Relaxed surfaces of V4AlC3 (P63/mmc)

Miller indices refer to the conventional cell with roughly a = 2.9 Å, c = 22.6 Å. A slab's termination, or an adsorbate's site, needn't be the most stable one. Unless it was free, the lattice is the bulk crystal's, which may come from another functional.

A (10-10) slab with C2V4 beyond the crystal's formula (Al8C26V36), relaxed in r2SCAN:
70
Lattice="2.9065 0 0 0 22.7147 0 0 0 26.3064" pbc="T T F"
Al 0 17.036 7.34
V 0 12.553 7.496
V 0 21.519 7.496
C 1.453 11.392 8.039
C 1.453 22.68 8.039
V 1.453 14.919 8.174
V 1.453 19.153 8.174
C 0 13.862 8.966
C 0 20.21 8.966
V 0 1.082 9.065
V 0 10.275 9.065
C 1.453 2.423 9.667
C 1.453 8.935 9.667
V 1.453 12.661 9.831
Al 1.453 17.036 9.844
V 1.453 21.411 9.831
V 0 3.397 10.558
V 0 7.961 10.558
C 0 11.389 10.63
C 0 22.683 10.63
V 0 14.892 10.701
V 0 19.18 10.701
Al 1.453 5.679 11.3
V 1.453 1.198 11.497
V 1.453 10.16 11.497
C 1.453 13.829 11.522
C 1.453 20.243 11.522
C 0 2.434 12.271
C 0 8.924 12.271
V 0 12.593 12.332
V 0 21.479 12.332
Al 0 17.036 12.419
V 1.453 3.515 13.091
V 1.453 7.842 13.091
C 1.453 0 13.153
C 1.453 11.357 13.153
V 1.453 14.873 13.215
V 1.453 19.199 13.215
Al 0 5.679 13.888
V 0 1.235 13.974
V 0 10.122 13.974
C 0 13.791 14.036
C 0 20.281 14.036
C 1.453 2.472 14.785
C 1.453 8.886 14.785
V 1.453 12.555 14.809
V 1.453 21.517 14.809
Al 1.453 17.036 15.006
V 0 3.534 15.605
V 0 7.823 15.605
C 0 0.032 15.676
C 0 11.325 15.676
V 0 14.754 15.748
V 0 19.318 15.748
V 1.453 1.303 16.476
Al 1.453 5.679 16.462
V 1.453 10.054 16.476
C 1.453 13.78 16.639
C 1.453 20.292 16.639
V 0 12.439 17.242
V 0 21.633 17.242
C 0 2.504 17.341
C 0 8.853 17.341
V 1.453 3.562 18.132
V 1.453 7.795 18.132
C 1.453 0.035 18.267
C 1.453 11.323 18.267
V 0 1.196 18.81
V 0 10.162 18.81
Al 0 5.679 18.967

A (10-10) slab with Al6V2 beyond the crystal's formula (Al14C24V34), relaxed in r2SCAN:
72
Lattice="2.9065 0 0 0 22.7147 0 0 0 30.5015" pbc="T T F"
Al 0 17.044 8.252
V 1.453 14.939 9.191
V 1.453 19.151 9.187
C 0 13.763 9.727
C 0 20.33 9.721
Al 1.453 5.452 9.99
Al 1.453 17.046 10.745
V 1.453 21.453 10.742
V 1.453 12.642 10.756
C 0 0.022 11.368
Al 0 7.633 11.413
C 0 11.38 11.39
V 0 14.886 11.512
V 0 19.208 11.505
V 0 3.699 11.591
V 1.453 1.081 12.299
V 1.453 10.295 12.325
C 1.453 13.804 12.347
C 1.453 20.29 12.331
Al 1.453 5.613 12.579
C 0 8.956 13.024
C 0 2.418 13.068
V 0 12.618 13.19
Al 0 17.044 13.168
V 0 21.47 13.186
V 1.453 7.928 13.912
C 1.453 0.007 13.951
V 1.453 3.443 13.988
C 1.453 11.361 13.961
V 1.453 14.867 14.018
V 1.453 19.219 14.004
V 0 1.21 14.81
V 0 10.142 14.828
C 0 20.293 14.843
Al 0 5.681 14.869
C 0 13.811 14.874
C 1.453 8.904 15.627
Al 1.453 17.033 15.632
C 1.453 2.421 15.659
V 1.453 12.573 15.673
V 1.453 21.505 15.692
V 0 3.495 16.498
V 0 7.848 16.483
C 0 11.354 16.541
V 0 19.271 16.514
V 0 14.786 16.59
C 0 22.708 16.551
V 1.453 1.244 17.316
Al 1.453 5.671 17.334
V 1.453 10.097 17.311
C 1.453 20.297 17.434
C 1.453 13.759 17.477
Al 0 17.102 17.923
C 0 2.424 18.171
C 0 8.91 18.154
V 0 12.42 18.176
V 0 21.634 18.202
V 1.453 19.016 18.91
V 1.453 3.507 18.996
V 1.453 7.829 18.989
C 1.453 11.335 19.111
Al 1.453 15.082 19.089
C 1.453 22.692 19.133
V 0 10.073 19.745
V 0 1.262 19.759
Al 0 5.669 19.756
Al 0 17.262 20.511
C 1.453 2.384 20.781
C 1.453 8.951 20.775
V 0 3.563 21.315
V 0 7.776 21.311
Al 1.453 5.671 22.25
